Relaxed surfaces of Sc4RhCu3 (Im-3m)

Miller indices refer to the conventional cell with roughly a = 6.4 Å. A slab's termination, or an adsorbate's site, needn't be the most stable one. Unless it was free, the lattice is the bulk crystal's, which may come from another functional.

A (110) slab (9 Cu, 3 Rh and 12 Sc atoms), relaxed in r2SCAN with the first 8 atoms held:
24
Lattice="5.5948 0 0 -1.8649 5.2748 0 0 0 26.3204" pbc="T T F"
Cu 0 0 12.018
Sc 2.797 0 12.018
Sc -0.932 2.637 12.018
Rh 1.865 2.637 12.018
Sc 0.932 1.319 14.302
Cu 3.73 1.319 14.302
Cu 0 3.956 14.302
Sc 2.797 3.956 14.302
Sc 2.797 0 7.392
Sc -0.932 2.637 7.392
Rh 0 0 7.695
Cu 1.865 2.637 7.695
Cu 3.688 1.348 9.626
Cu 0.042 3.927 9.626
Sc 0.918 1.299 9.752
Sc 2.811 3.976 9.752
Sc 2.797 0 16.559
Sc -0.932 2.637 16.559
Rh 0 0 16.724
Cu 1.865 2.637 16.713
Cu 3.708 1.335 18.662
Cu 0.022 3.94 18.662
Sc 0.926 1.31 18.883
Sc 2.804 3.965 18.883

A (211) slab (12 Cu, 4 Rh and 16 Sc atoms), relaxed in r2SCAN:
32
Lattice="5.5948 0 0 0 9.1363 0 0 0 25.4497" pbc="T T F"
Sc 3.028 2.152 7.516
Cu 0.168 2.374 7.91
Sc 0.955 9.064 8.718
Sc 1.094 4.708 8.768
Cu 3.887 4.255 8.926
Rh 3.727 0.221 9.007
Sc 4.415 6.863 9.822
Cu 1.9 2.387 9.931
Cu 1.664 6.938 10.224
Sc 4.719 2.239 10.301
Rh 0.057 4.65 11.252
Cu 5.526 8.89 11.316
Sc 2.812 4.559 11.438
Sc 2.706 0.046 11.463
Cu 3.779 6.912 12.441
Sc 0.971 2.257 12.73
Sc 0.894 6.825 12.719
Cu 3.681 2.344 13.009
Sc 4.754 4.614 13.987
Sc 4.648 9.127 14.012
Cu 1.933 4.322 14.134
Rh 1.808 0.081 14.198
Sc 2.741 6.807 15.149
Cu 0.201 2.37 15.226
Cu 5.56 6.955 15.518
Sc 3.044 2.294 15.627
Rh 3.733 4.789 16.442
Cu 3.572 8.823 16.523
Sc 0.771 0.14 16.682
Sc 0.91 4.496 16.732
Cu 1.697 6.942 17.54
Sc 4.431 6.721 17.934

A (431) slab (27 Cu, 9 Rh and 36 Sc atoms), relaxed in r2SCAN with the first 28 atoms held:
72
Lattice="5.5948 0 0 1.8649 19.0187 0 0 0 26.3028" pbc="T T F"
Cu 1.865 4.755 11.251
Sc 4.662 4.755 11.251
Sc 2.797 14.264 11.251
Cu 5.595 14.264 11.251
Sc 2.797 2.194 11.884
Rh 5.595 2.194 11.884
Cu 3.73 11.704 11.884
Sc 6.527 11.704 11.884
Cu 1.865 9.144 12.518
Sc 4.662 9.144 12.518
Sc 2.797 18.653 12.518
Cu 5.595 18.653 12.518
Sc 2.797 6.583 13.151
Cu 5.595 6.583 13.151
Rh 3.73 16.093 13.151
Sc 6.527 16.093 13.151
Sc 0.932 4.023 13.785
Cu 3.73 4.023 13.785
Cu 1.865 13.533 13.785
Sc 4.662 13.533 13.785
Cu 1.865 1.463 14.418
Sc 4.662 1.463 14.418
Sc 2.797 10.972 14.418
Rh 5.595 10.972 14.418
Sc 0.932 8.412 15.052
Cu 3.73 8.412 15.052
Cu 1.865 17.921 15.052
Sc 4.662 17.921 15.052
Sc 3.033 1.016 7.499
Cu 0.205 0.888 7.759
Sc 2.942 17.46 8.021
Sc 4.745 8.15 8.2
Cu 1.915 7.782 8.315
Rh 5.697 17.635 8.336
Sc 2.954 5.385 8.72
Sc 6.518 14.987 8.661
Cu 5.766 5.664 8.906
Cu 3.74 15.009 8.951
Sc 0.868 2.941 9.321
Sc 4.671 12.378 9.294
Cu 3.654 2.797 9.437
Rh 1.837 12.576 9.574
Cu 1.937 0.408 9.882
Sc 2.621 9.956 9.876
Sc 4.736 0.313 10.066
Cu 5.419 9.875 10.087
Rh 3.785 7.312 10.479
Cu 1.914 16.733 10.518
Sc 4.693 16.83 10.645
Sc 0.98 7.326 10.681
Sc 2.714 15.367 15.639
Sc 4.641 5.837 15.679
Rh 1.84 5.891 15.83
Cu 5.48 15.345 15.8
Sc 2.739 3.273 16.244
Cu 3.898 12.848 16.216
Sc 6.678 12.802 16.419
Cu 5.528 3.271 16.469
Rh 3.802 0.786 16.846
Cu 1.871 10.09 16.775
Sc 4.657 10.315 16.925
Sc 1.007 0.684 16.994
Cu 5.615 7.717 17.378
Cu 3.665 17.03 17.374
Sc 2.841 7.631 17.59
Sc 6.423 17.277 17.65
Rh 1.653 14.87 17.909
Cu 3.599 4.903 18.036
Sc 0.776 5.166 18.226
Sc 4.542 14.519 18.185
Cu 1.721 2.75 18.568
Sc 4.469 2.352 18.775

A (431) slab (27 Cu, 9 Rh and 36 Sc atoms), relaxed in r2SCAN with the first 32 atoms held:
72
Lattice="5.5948 0 0 1.8649 19.0187 0 0 0 25.6693" pbc="T T F"
Sc 0.932 6.218 10.617
Cu 3.73 6.218 10.617
Cu 1.865 15.727 10.617
Sc 4.662 15.727 10.617
Rh 1.865 3.657 11.251
Sc 4.662 3.657 11.251
Sc 2.797 13.167 11.251
Cu 5.595 13.167 11.251
Sc 2.797 1.097 11.884
Cu 5.595 1.097 11.884
Cu 3.73 10.607 11.884
Sc 6.527 10.607 11.884
Cu 1.865 8.046 12.518
Sc 4.662 8.046 12.518
Sc 2.797 17.556 12.518
Rh 5.595 17.556 12.518
Sc 2.797 5.486 13.151
Cu 5.595 5.486 13.151
Cu 3.73 14.996 13.151
Sc 6.527 14.996 13.151
Sc 0.932 2.926 13.785
Cu 3.73 2.926 13.785
Rh 1.865 12.435 13.785
Sc 4.662 12.435 13.785
Cu 1.865 0.366 14.418
Sc 4.662 0.366 14.418
Sc 2.797 9.875 14.418
Cu 5.595 9.875 14.418
Sc 0.932 7.315 15.052
Rh 3.73 7.315 15.052
Cu 1.865 16.824 15.052
Sc 4.662 16.824 15.052
Sc 2.951 0.087 7.497
Sc 1.016 9.6 7.562
Cu 3.771 9.319 7.675
Rh 2.087 18.784 7.765
Sc 2.912 16.408 8.049
Sc 4.759 6.938 8.098
Cu 1.978 7.063 8.292
Cu 5.69 16.564 8.3
Sc 2.792 4.339 8.743
Sc 6.523 13.858 8.667
Cu 5.577 4.475 8.917
Rh 3.71 13.983 8.958
Sc 0.81 1.819 9.26
Sc 4.518 11.408 9.266
Cu 3.591 1.794 9.45
Cu 1.718 11.343 9.442
Rh 5.648 8.795 9.86
Cu 3.853 18.312 9.89
Sc 2.836 8.795 10.042
Sc 6.612 18.281 10.033
Sc 4.618 4.73 15.608
Sc 2.77 14.287 15.603
Cu 1.806 4.734 15.833
Cu 5.575 14.24 15.782
Rh 5.669 2.188 16.23
Cu 3.805 11.747 16.243
Sc 2.851 2.155 16.341
Sc 6.582 11.694 16.329
Cu 5.623 18.594 16.735
Cu 1.834 9.085 16.758
Sc 4.64 9.143 16.936
Sc 2.811 18.67 17.007
Rh 3.678 15.996 17.335
Cu 5.504 6.407 17.366
Sc 2.697 6.6 17.566
Sc 6.452 16.148 17.638
Cu 3.58 4.182 17.925
Cu 1.691 13.7 17.91
Sc 0.73 3.809 18.121
Sc 4.457 13.588 18.158

A (321) slab (18 Cu, 6 Rh and 24 Sc atoms), relaxed in r2SCAN with the first 16 atoms held:
48
Lattice="5.5948 0 0 -1.8649 13.9559 0 0 0 24.3963" pbc="T T F"
Sc 0.932 3.489 10.903
Cu 3.73 3.489 10.903
Cu 0 10.467 10.903
Sc 2.797 10.467 10.903
Cu 1.865 0.997 11.766
Sc 4.662 0.997 11.766
Sc 0.932 7.975 11.766
Rh 3.73 7.975 11.766
Cu 1.865 5.483 12.63
Sc 4.662 5.483 12.63
Sc 0.932 12.461 12.63
Cu 3.73 12.461 12.63
Rh 0 2.991 13.493
Sc 2.797 2.991 13.493
Sc -0.932 9.969 13.493
Cu 1.865 9.969 13.493
Sc 1.129 6.459 7.495
Sc 2.896 13.571 7.55
Cu 0.07 13.224 7.696
Cu 3.906 6.286 7.769
Sc 4.786 3.851 8.243
Sc 1.092 10.867 8.323
Rh 1.921 4.188 8.533
Cu 3.907 11.166 8.482
Sc 2.647 1.57 9.056
Sc -1.026 8.489 9.145
Cu -0.145 1.467 9.299
Cu 1.747 8.38 9.274
Cu 0.026 6.006 9.918
Rh 1.962 12.945 9.901
Sc 2.841 5.962 10.125
Sc -0.856 12.972 10.094
Sc 0.88 0.479 14.266
Sc 2.707 7.475 14.315
Cu 3.673 0.499 14.536
Cu -0.133 7.462 14.478
Cu 3.9 5.047 15.101
Rh 0.081 11.999 15.097
Sc 1.086 4.972 15.342
Sc 2.883 11.923 15.266
Cu 1.765 2.217 15.904
Cu 3.678 9.288 15.883
Sc 4.556 2.599 16.061
Sc 0.843 9.554 16.137
Cu 5.456 0.193 16.627
Rh 1.668 7.175 16.619
Sc 4.541 6.861 16.929
Sc 0.739 13.723 16.882

A (211) slab (12 Cu, 4 Rh and 16 Sc atoms), relaxed in r2SCAN with the first 16 atoms held:
32
Lattice="5.5948 0 0 0 9.1363 0 0 0 24.131" pbc="T T F"
Cu 1.865 2.284 10.087
Sc 4.662 2.284 10.087
Cu 1.865 6.852 10.087
Sc 4.662 6.852 10.087
Cu 0 0 11.406
Sc 2.797 0 11.406
Rh 0 4.568 11.406
Sc 2.797 4.568 11.406
Sc 0.932 2.284 12.725
Cu 3.73 2.284 12.725
Sc 0.932 6.852 12.725
Cu 3.73 6.852 12.725
Rh 1.865 0 14.044
Sc 4.662 0 14.044
Cu 1.865 4.568 14.044
Sc 4.662 4.568 14.044
Sc 2.917 2.17 7.501
Sc 2.917 6.967 7.501
Cu 0.087 2.308 7.716
Cu 0.087 6.828 7.716
Sc 0.895 0 8.747
Sc 0.956 4.568 8.777
Cu 3.728 4.568 8.767
Rh 3.66 0 8.855
Cu 0.111 2.276 15.313
Cu 0.111 6.86 15.313
Sc 2.88 2.302 15.399
Sc 2.88 6.834 15.399
Rh 3.605 4.568 16.358
Cu 3.755 0 16.466
Sc 0.929 0 16.565
Sc 0.897 4.568 16.647
